Relaxed structures from a DFT study of the (314) twin boundary in C11b WSi2

They can include metastable forms and reference structures, such as a clean host or a free molecule. Learned potentials proposed many of the starting structures, and made any amorphous part.

One form of the boundary (56 Si and 28 W atoms), relaxed in r2SCAN:
84
Lattice="4.5146 0 0 -2.23 9.8956 0 0 0 25.5446" pbc="T T T"
W 3.347 0.516 0.158
Si 2.221 8.042 0.454
Si -1.144 5.722 0.769
W -0.03 3.384 1.073
Si 1.084 1.02 1.351
Si -0.001 8.563 1.646
W 1.115 6.232 2
Si 2.222 3.928 2.288
Si 3.355 1.565 2.552
W 2.253 9.101 2.804
Si -1.132 6.776 3.235
Si -0.035 4.427 3.501
W 1.085 2.116 3.742
Si -0.01 9.546 4.036
Si 1.178 7.321 4.556
W 2.214 4.925 4.761
Si -0.04 0.297 5.022
Si 3.322 2.601 4.992
W -1.087 7.837 5.552
Si -0.105 5.372 5.942
Si 1.045 2.983 6.163
W 2.225 0.77 6.307
Si 2.189 9.715 7.202
Si 2.424 4.552 7.294
W 1.265 6.75 7.516
Si -0.103 8.734 7.776
Si 1.134 1.713 8.288
W 0.131 3.992 8.41
Si -1.001 6.316 8.645
Si 2.255 8.5 9.197
W 3.42 1.055 9.345
Si 2.382 3.416 9.603
Si 1.215 5.723 9.897
W 0.032 8.094 10.235
Si 1.165 0.534 10.551
Si 0.061 2.886 10.802
W -1.047 5.227 11.13
Si 2.314 7.528 11.498
Si 3.422 0.03 11.717
W 2.317 2.365 12.026
Si 1.202 4.687 12.352
Si 0.046 7.029 12.651
W -1.062 9.379 12.93
Si 0.063 1.853 13.226
Si 3.429 4.174 13.541
W 2.315 6.511 13.845
Si 1.2 8.876 14.123
Si 2.286 1.332 14.418
W 1.17 3.664 14.773
Si 0.063 5.968 15.06
Si -1.07 8.33 15.325
W 0.031 0.794 15.577
Si 3.416 3.12 16.007
Si 2.32 5.469 16.273
W 1.2 7.78 16.515
Si 2.294 0.35 16.808
Si 1.106 2.575 17.329
W 0.07 4.97 17.534
Si -1.037 7.295 17.764
Si 2.325 9.599 17.794
W 3.372 2.058 18.324
Si 2.389 4.523 18.714
Si 1.24 6.913 18.935
W 0.06 9.126 19.08
Si 0.096 0.181 19.975
Si -0.139 5.344 20.067
W 1.02 3.145 20.289
Si 2.388 1.162 20.548
Si 1.15 8.183 21.06
W 2.154 5.904 21.182
Si 3.286 3.579 21.417
Si 0.03 1.396 21.969
W -1.135 8.841 22.117
Si -0.097 6.48 22.375
Si 1.07 4.173 22.669
W 2.253 1.801 23.007
Si 1.119 9.361 23.323
Si 2.224 7.009 23.575
W 3.331 4.668 23.902
Si -0.029 2.368 24.271
Si -1.138 9.866 24.49
W -0.033 7.531 24.799
Si 1.083 5.208 25.124
Si 2.239 2.867 25.423

One form of the boundary (120 Si and 60 W atoms), relaxed in r2SCAN:
180
Lattice="9.0292 0 0 2.2847 9.8956 0 0 0 28.1591" pbc="T T T"
Si 2.835 3.985 0.167
Si 7.353 3.983 0.172
Si 3.969 1.636 0.446
Si 8.483 1.631 0.449
W 2.853 9.18 0.773
W 7.369 9.176 0.752
Si 3.963 6.837 1.074
Si 8.497 6.85 1.112
Si 5.111 4.5 1.376
Si 9.625 4.497 1.384
W 1.706 2.16 1.614
W 6.225 2.166 1.619
Si 5.098 9.691 1.929
Si 9.633 9.703 1.962
Si 1.724 7.378 2.302
Si 6.241 7.36 2.292
W 2.838 5.034 2.584
W 7.35 5.033 2.574
Si 3.956 2.674 2.814
Si 8.482 2.666 2.866
Si 5.098 0.298 3.111
Si 0.568 0.372 3.21
W 3.976 7.868 3.497
W 8.487 7.871 3.471
Si 5.11 5.564 3.822
Si 9.621 5.59 3.816
Si 1.684 3.121 4.119
Si 6.214 3.19 4.083
W 2.855 0.824 4.21
W 7.294 0.853 4.255
Si 6.222 8.439 4.736
Si 10.68 8.455 4.741
Si 2.859 6.125 5.071
Si 7.419 6.186 5.12
W 3.95 3.744 5.182
W 8.435 3.802 5.161
Si 5.017 1.272 5.318
Si 3.991 8.809 5.82
W 5.096 6.625 6.411
Si 1.818 1.072 6.51
Si 8.528 1.546 6.461
Si 1.691 4.325 6.478
Si 6.22 4.318 6.455
W 9.635 6.726 6.45
Si 9.169 9.511 6.482
Si 4.96 1.452 7.556
W 3.921 3.885 7.78
W 8.411 3.877 7.76
Si 2.87 6.267 7.794
Si 7.384 6.275 7.78
Si 6.078 8.576 8.146
Si 10.667 8.51 8.234
W 7.277 0.952 8.634
W 2.853 1.011 8.745
Si 1.664 3.265 8.826
Si 6.192 3.307 8.847
Si 5.097 5.713 9.075
Si 9.601 5.703 9.066
W 3.947 7.987 9.432
W 8.448 7.989 9.4
Si 0.564 0.455 9.634
Si 5.073 0.406 9.768
Si 8.463 2.762 10.045
Si 3.947 2.803 10.117
W 2.82 5.155 10.32
W 7.337 5.154 10.328
Si 6.217 7.486 10.597
Si 10.719 7.488 10.617
Si 9.613 9.824 10.934
Si 5.083 9.807 10.975
W 1.688 2.281 11.298
W 6.212 2.283 11.288
Si 5.097 4.629 11.528
Si 9.602 4.617 11.519
Si 3.96 6.978 11.794
Si 8.472 6.972 11.787
W 2.832 9.303 12.134
W 7.356 9.293 12.16
Si 8.467 1.746 12.448
Si 3.955 1.751 12.458
Si 2.819 4.107 12.734
Si 7.337 4.104 12.728
W 1.706 6.433 13.023
W 6.22 6.435 13.029
Si 5.096 8.776 13.344
Si 9.613 8.778 13.341
Si 1.683 1.234 13.641
Si 6.201 1.235 13.638
W 5.079 3.581 13.959
W 9.594 3.581 13.954
Si 8.479 5.911 14.247
Si 3.961 5.912 14.251
Si 2.831 8.265 14.528
Si 7.345 8.26 14.526
W 3.945 0.72 14.832
W 8.461 0.715 14.853
Si 2.817 3.045 15.191
Si 7.351 3.058 15.154
Si 1.689 5.399 15.464
Si 6.203 5.396 15.455
W 5.089 7.73 15.699
W 9.608 7.736 15.693
Si 1.681 0.193 16.042
Si 6.216 0.205 16.009
Si 5.073 2.535 16.371
Si 9.59 2.517 16.382
W 3.963 4.863 16.653
W 8.476 4.862 16.663
Si 2.832 7.23 16.946
Si 7.358 7.221 16.894
Si 6.216 9.597 17.191
Si 10.746 9.524 17.289
W 2.827 2.025 17.55
W 7.338 2.028 17.576
Si 1.692 4.306 17.895
Si 6.204 4.332 17.902
Si 5.1 6.705 18.162
Si 9.63 6.774 18.199
W 4.02 9.043 18.334
W 8.459 9.071 18.289
Si 0.634 1.44 18.82
Si 5.091 1.457 18.815
Si 3.895 3.709 19.199
Si 8.455 3.771 19.151
W 2.879 6.094 19.24
W 7.364 6.152 19.262
Si 6.297 8.624 19.398
Si 7.323 1.087 19.9
W 1.679 3.17 20.53
W 6.218 3.27 20.49
Si 5.094 5.577 20.535
Si 2.786 8.35 20.54
Si 2.145 0.385 20.562
Si 9.623 5.571 20.558
Si 9.495 8.824 20.59
Si 6.354 8.443 21.636
W 2.903 6.018 21.84
Si 3.93 3.621 21.86
Si 8.444 3.629 21.873
W 7.393 6.011 21.859
Si 5.236 1.319 22.226
Si 0.647 1.386 22.314
W 4.036 8.944 22.713
W 8.461 8.884 22.824
Si 5.122 6.589 22.927
Si 9.65 6.63 22.905
Si 1.712 4.193 23.146
Si 6.217 4.183 23.155
W 2.865 1.907 23.479
W 7.367 1.909 23.512
Si 10.75 9.44 23.714
Si 6.241 9.49 23.848
Si 2.851 7.134 24.124
Si 7.367 7.093 24.197
W 3.977 4.741 24.408
W 8.494 4.741 24.399
Si 0.595 2.407 24.697
Si 5.096 2.41 24.677
Si 1.701 0.071 25.013
Si 6.23 0.089 25.055
W 5.102 7.612 25.368
W 9.626 7.614 25.378
Si 1.712 5.278 25.598
Si 6.217 5.267 25.607
Si 2.842 2.924 25.867
Si 7.354 2.918 25.874
W 3.958 0.602 26.24
W 8.482 0.593 26.214
Si 2.847 8.149 26.528
Si 7.359 8.145 26.537
Si 3.977 5.792 26.808
Si 8.495 5.789 26.813
W 5.094 3.461 27.108
W 9.608 3.462 27.102
Si 1.701 1.117 27.421
Si 6.218 1.12 27.424
Si 5.113 8.66 27.718
Si 9.631 8.661 27.721
W 1.72 6.315 28.033
W 6.234 6.315 28.039

One form of the boundary (60 Si and 30 W atoms), relaxed in r2SCAN:
90
Lattice="4.5146 0 0 -2.23 9.8956 0 0 0 28.0609" pbc="T T T"
Si 2.81 3.974 0.189
Si 3.942 1.626 0.476
W -1.681 9.183 0.806
Si -0.566 6.841 1.095
Si 0.566 4.489 1.392
W 1.681 2.158 1.643
Si 0.57 9.699 1.979
Si 1.716 7.386 2.334
W 2.809 5.034 2.584
Si -0.581 2.651 2.879
Si 0.554 0.387 3.265
W -0.554 7.863 3.509
Si 0.577 5.574 3.803
Si 1.645 3.145 4.113
W 2.784 0.837 4.299
Si 1.681 8.491 4.845
Si 2.828 6.109 5.077
W -0.623 3.809 5.156
Si -0.573 8.713 5.849
W 0.577 6.603 6.421
Si 3.918 1.571 6.476
Si 1.671 4.283 6.46
Si 1.595 0.928 6.569
W -0.616 3.886 7.762
Si 2.857 6.255 7.784
Si 1.599 8.584 8.129
W 2.841 1.019 8.685
Si 1.661 3.285 8.835
Si 0.59 5.711 9.061
W -0.553 7.984 9.398
Si 0.597 0.46 9.602
Si -0.545 2.778 10.06
W 2.836 5.156 10.301
Si 1.721 7.504 10.569
Si 0.597 9.815 10.94
W 1.711 2.288 11.283
Si 0.594 4.628 11.503
Si -0.532 6.987 11.767
W -1.655 9.303 12.122
Si 3.973 1.741 12.434
Si 2.843 4.109 12.706
W 1.731 6.439 12.999
Si 0.606 8.781 13.32
Si 1.703 1.232 13.624
W 0.587 3.581 13.932
Si -0.525 5.921 14.219
Si -1.658 8.27 14.506
W 3.965 0.713 14.837
Si 2.851 3.055 15.126
Si 1.719 5.407 15.423
W 0.604 7.738 15.674
Si 1.715 0.197 16.009
Si 0.569 2.51 16.365
W -0.525 4.862 16.614
Si 2.866 7.244 16.909
Si 1.731 9.509 17.296
W 2.839 2.033 17.539
Si 1.707 4.322 17.834
Si 0.639 6.751 18.143
W -0.5 9.059 18.329
Si 0.603 1.404 18.875
Si -0.543 3.786 19.107
W 2.907 6.087 19.186
Si 2.858 1.183 19.88
W 1.707 3.292 20.452
Si 0.613 5.613 20.49
Si -1.634 8.324 20.506
Si 0.69 8.968 20.599
Si -0.572 3.64 21.814
W 2.901 6.01 21.792
Si 0.686 1.312 22.159
W -0.556 8.877 22.715
Si 0.623 6.611 22.865
Si 1.694 4.185 23.092
W 2.838 1.911 23.429
Si 1.687 9.436 23.632
Si 2.829 7.118 24.09
W -0.551 4.74 24.332
Si 0.563 2.391 24.599
Si 1.687 0.081 24.97
W 0.573 7.608 25.314
Si 1.691 5.267 25.534
Si 2.816 2.909 25.798
W 3.94 0.592 26.153
Si -1.689 8.155 26.464
Si -0.558 5.786 26.736
W 0.553 3.457 27.03
Si 1.679 1.114 27.35
Si 0.582 8.664 27.654
W 1.698 6.315 27.962

One form of the boundary (56 Si and 28 W atoms), relaxed in r2SCAN:
84
Lattice="4.5146 0 0 -2.23 9.8956 0 0 0 26.534" pbc="T T T"
Si 3.385 2.323 0.136
W 0 0 0.469
Si -1.1 7.573 0.801
Si 0.022 5.205 1.059
W 1.129 2.842 1.35
Si 2.256 0.53 1.708
Si 1.173 8.091 1.997
W 2.277 5.732 2.243
Si 3.381 3.361 2.537
Si -0.018 1.032 2.89
W -1.096 8.617 3.191
Si 0.025 6.267 3.42
Si 1.127 3.841 3.751
W 2.23 1.547 4.079
Si 1.177 9.158 4.47
Si 2.304 6.796 4.696
W 3.388 4.449 4.814
Si -0.152 2.026 5.338
W 0.036 7.315 5.788
Si -1.021 9.757 5.753
Si 1.095 4.955 5.949
W 3.47 0.198 7.102
Si 3.535 3.854 7.102
Si 2.33 7.842 7.102
Si 1.095 4.955 8.255
W 0.036 7.315 8.416
Si -1.021 9.757 8.452
Si -0.152 2.026 8.867
W 3.388 4.449 9.39
Si 2.304 6.796 9.509
Si 1.177 9.158 9.734
W 2.23 1.547 10.125
Si 1.127 3.841 10.454
Si 0.025 6.267 10.784
W -1.096 8.617 11.013
Si -0.018 1.032 11.315
Si 3.381 3.361 11.668
W 2.277 5.732 11.962
Si 1.173 8.091 12.207
Si 2.256 0.53 12.497
W 1.129 2.842 12.854
Si 0.022 5.205 13.145
Si -1.1 7.573 13.403
W 0 0 13.736
Si 3.385 2.323 14.068
Si 2.263 4.69 14.326
W 1.156 7.054 14.617
Si 0.028 9.366 14.975
Si 1.112 1.804 15.264
W 0.008 4.164 15.51
Si -1.096 6.534 15.804
Si 2.303 8.864 16.157
W 3.38 1.278 16.458
Si 2.259 3.629 16.687
Si 1.158 6.055 17.018
W 0.055 8.349 17.346
Si 1.108 0.738 17.737
Si -0.02 3.099 17.963
W -1.103 5.446 18.081
Si 2.436 7.87 18.605
Si 3.306 0.139 19.02
W 2.249 2.58 19.055
Si 1.189 4.941 19.216
Si -0.046 2.053 20.369
Si -1.25 6.041 20.369
W -1.185 9.697 20.369
Si 1.189 4.941 21.522
Si 3.306 0.139 21.719
W 2.249 2.58 21.683
Si 2.436 7.87 22.134
W -1.103 5.446 22.657
Si -0.02 3.099 22.776
Si 1.108 0.738 23.001
W 0.055 8.349 23.392
Si 1.158 6.055 23.721
Si 2.259 3.629 24.051
W 3.38 1.278 24.28
Si 2.303 8.864 24.582
Si -1.096 6.534 24.935
W 0.008 4.164 25.229
Si 1.112 1.804 25.474
Si 0.028 9.366 25.764
W 1.156 7.054 26.121
Si 2.263 4.69 26.412

One form of the boundary (60 Si and 30 W atoms), relaxed in r2SCAN:
90
Lattice="4.5146 0 0 -2.23 9.8956 0 0 0 27.5021" pbc="T T T"
W 2.27 7.75 0.136
Si -1.123 5.411 0.457
Si 0.032 3.089 0.79
W 1.136 0.733 1.039
Si 0.008 8.272 1.326
Si 1.144 5.923 1.644
W 2.278 3.624 1.988
Si 3.392 1.287 2.262
Si 2.287 8.814 2.507
W -1.117 6.442 2.831
Si 0.024 4.143 3.273
Si 1.139 1.83 3.488
W 0.011 9.369 3.704
Si 1.123 6.853 4.034
W 3.377 2.309 4.621
Si 2.309 4.653 4.569
Si 0.013 0.041 4.865
Si -1.179 7.56 5.017
W 0.033 5.155 5.767
Si 2.277 0.512 6.107
Si 1.111 2.864 6.07
W 1.113 8.114 6.152
Si -1.177 7.559 7.277
Si 0.028 0.11 7.367
Si 2.412 4.799 7.543
W 3.431 2.445 7.575
Si 1.072 6.794 8.218
W 0.024 9.492 8.534
Si 1.176 1.943 8.72
Si 0.009 4.234 9.044
W -1.162 6.534 9.497
Si 2.287 8.904 9.726
Si 3.411 1.402 9.962
W 2.279 3.728 10.258
Si 1.124 6.029 10.643
Si 0.017 8.375 10.912
W 1.146 0.839 11.199
Si 0.038 3.187 11.468
Si -1.126 5.497 11.84
W 2.28 7.848 12.123
Si 3.403 0.312 12.394
Si 2.268 2.665 12.657
W 1.141 4.989 13.017
Si 0.024 7.332 13.341
Si -1.109 9.684 13.59
W 0.015 2.146 13.887
Si 3.407 4.484 14.209
Si 2.253 6.807 14.541
W 1.148 9.162 14.79
Si 2.277 1.624 15.078
Si 1.14 3.973 15.395
W 0.006 6.272 15.739
Si -1.108 8.609 16.013
Si -0.002 1.081 16.258
W 3.402 3.453 16.582
Si 2.261 5.752 17.024
Si 1.146 8.066 17.239
W 2.274 0.526 17.455
Si 1.161 3.042 17.785
Si -0.025 5.242 18.32
W -1.092 7.587 18.372
Si 2.271 9.855 18.616
Si 3.464 2.336 18.768
W 2.251 4.741 19.518
Si 1.174 7.032 19.821
W 1.171 1.782 19.903
Si 0.007 9.384 19.858
Si 3.461 2.336 21.028
Si 2.256 9.785 21.118
Si -0.128 5.096 21.294
W -1.146 7.451 21.326
Si 1.213 3.102 21.969
W 2.261 0.404 22.285
Si 1.108 7.953 22.471
Si 2.275 5.661 22.795
W 3.447 3.361 23.248
Si -0.003 0.992 23.477
Si -1.126 8.494 23.713
W 0.005 6.168 24.009
Si 1.16 3.866 24.394
Si 2.268 1.52 24.663
W 1.139 9.057 24.95
Si 2.246 6.709 25.219
Si 3.411 4.399 25.591
W 0.005 2.048 25.874
Si -1.118 9.584 26.145
Si 0.016 7.231 26.408
W 1.144 4.906 26.768
Si 2.26 2.564 27.092
Si 3.393 0.212 27.341

The cleaved cell (60 Si and 30 W atoms), relaxed in r2SCAN:
90
Lattice="4.5146 0 0 -2.23 9.8956 0 0 0 40.5021" pbc="T T F"
Si -0.032 0.146 6.478
W 3.354 2.353 6.832
Si 1.101 7.151 7.313
W 0.023 9.472 7.593
Si 1.113 1.948 7.776
Si -0.094 4.232 8.123
W -1.136 6.585 8.477
Si 2.299 8.892 8.682
Si 3.388 1.329 9.059
W 2.249 3.682 9.372
Si 1.152 5.991 9.561
Si 0.025 8.357 9.907
W 1.123 0.822 10.248
Si 0.002 3.176 10.51
Si -1.116 5.519 10.792
W 2.277 7.843 11.155
Si 3.384 0.284 11.439
Si 2.259 2.649 11.702
W 1.142 4.985 12.036
Si 0.022 7.314 12.341
Si -1.114 9.658 12.621
W 0.009 2.124 12.93
Si 3.406 4.479 13.209
Si 2.256 6.791 13.549
W 1.144 9.142 13.826
Si 2.271 1.608 14.106
Si 1.144 3.961 14.407
W 0.008 6.253 14.765
Si -1.111 8.586 15.039
Si -0.001 1.062 15.284
W 3.406 3.438 15.607
Si 2.261 5.734 16.039
Si 1.146 8.041 16.261
W 2.274 0.505 16.485
Si 1.166 3.025 16.804
Si -0.023 5.221 17.337
W -1.093 7.563 17.399
Si 2.273 9.834 17.64
Si 3.469 2.32 17.789
W 2.253 4.717 18.558
W 1.178 1.763 18.925
Si 1.177 7.007 18.85
Si 0.013 9.362 18.878
Si 3.47 2.316 20.051
Si 2.26 9.766 20.138
Si -0.118 5.087 20.32
W -1.137 7.436 20.351
Si 1.221 3.093 20.986
W 2.265 0.39 21.301
Si 1.116 7.937 21.497
Si 2.286 5.652 21.828
W 3.453 3.35 22.266
Si 0.003 0.978 22.495
Si -1.12 8.478 22.738
W 0.015 6.155 23.034
Si 1.168 3.854 23.417
Si 2.272 1.505 23.679
W 1.143 9.042 23.968
Si 2.257 6.699 24.256
Si 3.419 4.387 24.618
W 0.008 2.026 24.884
Si -1.112 9.565 25.17
Si 0.026 7.22 25.446
W 1.153 4.895 25.79
Si 2.262 2.538 26.095
Si 3.392 0.187 26.365
W 2.281 7.75 26.664
Si -1.108 5.413 26.996
Si 0.025 3.061 27.285
W 1.135 0.714 27.563
Si 0.02 8.274 27.877
Si 1.17 5.931 28.187
W 2.285 3.581 28.467
Si 3.391 1.236 28.795
Si 2.302 8.804 29.122
W -1.096 6.451 29.355
Si 0.033 4.115 29.696
Si 1.125 1.748 29.962
W 0.017 9.321 30.274
Si 1.168 6.966 30.609
Si 2.306 4.598 30.923
W 3.375 2.275 31.117
Si 0.031 0.028 31.693
Si -1.087 7.466 31.735
W 0.033 5.151 32.033
Si 1.065 2.823 32.267
Si 2.299 0.466 32.663
W 1.148 8.02 32.934
Si 2.27 5.67 33.202
Si -1.121 8.176 34.024

The cleaved cell (60 Si and 30 W atoms), relaxed in r2SCAN:
90
Lattice="4.5146 0 0 -2.23 9.8956 0 0 0 40.5021" pbc="T T F"
Si -0.002 0.089 6.574
W 3.376 2.37 6.892
Si 2.338 4.689 7.044
Si 1.071 7.108 7.487
W 0.041 9.439 7.698
Si 1.14 1.899 7.859
Si 0.016 4.257 8.124
W -1.138 6.567 8.618
Si 2.317 8.889 8.803
Si 3.401 1.349 9.146
W 2.258 3.724 9.461
Si 1.13 6.04 9.776
Si 0.039 8.394 10.048
W 1.142 0.838 10.365
Si 0.022 3.191 10.608
Si -1.118 5.522 10.939
W 2.286 7.857 11.281
Si 3.402 0.308 11.554
Si 2.26 2.663 11.833
W 1.142 5 12.167
Si 0.025 7.337 12.482
Si -1.105 9.686 12.743
W 0.013 2.149 13.049
Si 3.408 4.495 13.345
Si 2.259 6.813 13.679
W 1.151 9.166 13.949
Si 2.276 1.629 14.233
Si 1.144 3.98 14.537
W 0.01 6.276 14.892
Si -1.106 8.611 15.165
Si 0.001 1.086 15.409
W 3.406 3.461 15.734
Si 2.263 5.757 16.17
Si 1.15 8.069 16.387
W 2.276 0.532 16.61
Si 1.167 3.051 16.932
Si -0.023 5.247 17.469
W -1.089 7.59 17.524
Si 2.273 9.859 17.768
Si 3.469 2.344 17.916
W 2.252 4.745 18.685
Si 1.177 7.036 18.977
Si 0.012 9.39 19.007
W 1.177 1.791 19.051
Si 3.467 2.344 20.177
Si 2.258 9.797 20.266
Si -0.117 5.119 20.458
W -1.141 7.466 20.479
Si 1.216 3.117 21.111
W 2.263 0.419 21.432
Si 1.113 7.968 21.624
Si 2.278 5.678 21.946
W 3.448 3.378 22.392
Si 0 1.008 22.623
Si -1.125 8.509 22.863
W 0.009 6.184 23.157
Si 1.162 3.883 23.541
Si 2.269 1.536 23.809
W 1.141 9.073 24.097
Si 2.251 6.727 24.376
Si 3.412 4.416 24.74
W 0.004 2.06 25.015
Si -1.115 9.599 25.295
Si 0.02 7.25 25.565
W 1.146 4.924 25.915
Si 2.259 2.576 26.231
Si 3.39 0.224 26.494
W 2.277 7.778 26.786
Si -1.12 5.437 27.113
Si 0.017 3.095 27.421
W 1.13 0.748 27.691
Si 0.016 8.302 27.988
Si 1.157 5.954 28.301
W 2.27 3.617 28.612
Si 3.388 1.292 28.929
Si 2.29 8.85 29.218
W -1.103 6.488 29.463
Si 0.013 4.137 29.841
Si 1.111 1.768 30.114
W 0.024 9.359 30.37
Si 1.151 6.969 30.693
Si 2.294 4.713 31.154
W 3.345 2.293 31.296
Si -1.17 7.636 31.723
Si 0.02 0.056 31.856
W -0.008 5.255 32.131
Si 1.044 2.927 32.348
Si 2.277 0.318 32.832
W 1.161 7.922 32.989
Si -1.082 7.054 33.928
